Relaxed crystal structures

NaMnF3 (Pnma), relaxed in r2SCAN+U+rVV10:
{"group": "Pnma", "cell": {"a": 5.74, "b": 7.921, "c": 5.468}, "sites": [["Na", "4c", 0.0639, 0.25, 0.5194], ["Mn", "4a", 0, 0, 0], ["F", "4c", 0.4418, 0.25, 0.3731], ["F", "8d", 0.1943, 0.5666, 0.3112]]}

MnSbF8 (C2/m), relaxed in r2SCAN+U+rVV10:
{"group": "C2/m", "cell": {"a": 8.76, "b": 3.939, "c": 8.29, "beta": 120.39}, "sites": [["Mn", "2a", 0, 0, 0], ["Sb", "2c", 0, 0, 0.5], ["F", "2b", 0, 0.5, 0], ["F", "2d", 0, 0.5, 0.5], ["F", "4i", -0.0126, 0, 0.2676], ["F", "4i", 0.2341, 0, 0.1419], ["F", "4i", 0.2435, 0, 0.6116]]}

MnNbF8 (Cmmm), relaxed in r2SCAN+U+rVV10:
{"group": "Cmmm", "cell": {"a": 5.692, "b": 7.669, "c": 5.624}, "sites": [["Mn", "2a", 0, 0, 0], ["Nb", "2c", 0.5, 0, 0.5], ["F", "4i", 0, 0.2296, 0], ["F", "4j", 0, 0.257, 0.5], ["F", "8o", 0.2595, 0, 0.2589]]}

NaCaMnF6 (P21), relaxed in r2SCAN+U+rVV10:
{"group": "P2_1", "cell": {"a": 5.332, "b": 5.42, "c": 8.313, "beta": 72.14}, "sites": [["Mn", "2a", 0.251, 0, -0.003], ["Ca", "2a", 0.0608, 0.4914, 0.3558], ["Na", "2a", 0.5617, 0.0345, 0.3627], ["F", "2a", 0.5849, 0.1511, 0.9109], ["F", "2a", 0.9305, 0.8305, 0.0846], ["F", "2a", 0.2277, 0.1308, 0.2023], ["F", "2a", 0.269, 0.88, 0.79], ["F", "2a", 0.2343, 0.2699, 0.5227], ["F", "2a", 0.256, 0.7616, 0.4721]]}

NaHgMnF6 (P21), relaxed in r2SCAN+U+rVV10:
{"group": "P2_1", "cell": {"a": 5.367, "b": 5.477, "c": 8.342, "beta": 70.12}, "sites": [["Mn", "2a", 0.2479, 0, 0.9979], ["Hg", "2a", 0.0715, 0.4803, 0.3537], ["Na", "2a", 0.5733, 0.0261, 0.3531], ["F", "2a", 0.5798, 0.1594, 0.9245], ["F", "2a", 0.9223, 0.834, 0.0742], ["F", "2a", 0.1953, 0.1141, 0.2138], ["F", "2a", 0.3033, 0.884, 0.7856], ["F", "2a", 0.2372, 0.2541, 0.5319], ["F", "2a", 0.2717, 0.7474, 0.4671]]}

LiMnF4 (C2/c), relaxed in r2SCAN+U+rVV10:
{"group": "I2/a", "cell": {"a": 4.781, "b": 5.234, "c": 10.142, "beta": 90.34}, "sites": [["Mn", "4d", 0.25, 0.25, 0.25], ["Li", "4e", 0.25, 0.8195, 0], ["F", "8f", 0.5553, 0.3819, 0.159], ["F", "8f", 0.4124, 0.3824, 0.3977]]}

NaMnF4 (C2/c), relaxed in r2SCAN+U:
{"group": "I2/a", "cell": {"a": 5.3, "b": 5.174, "c": 10.797, "beta": 96.56}, "sites": [["Mn", "4d", 0.25, 0.25, 0.25], ["Na", "4e", 0.25, 0.748, 0], ["F", "8f", 0.4917, 0.4321, 0.1676], ["F", "8f", 0.3775, 0.4068, 0.3929]]}
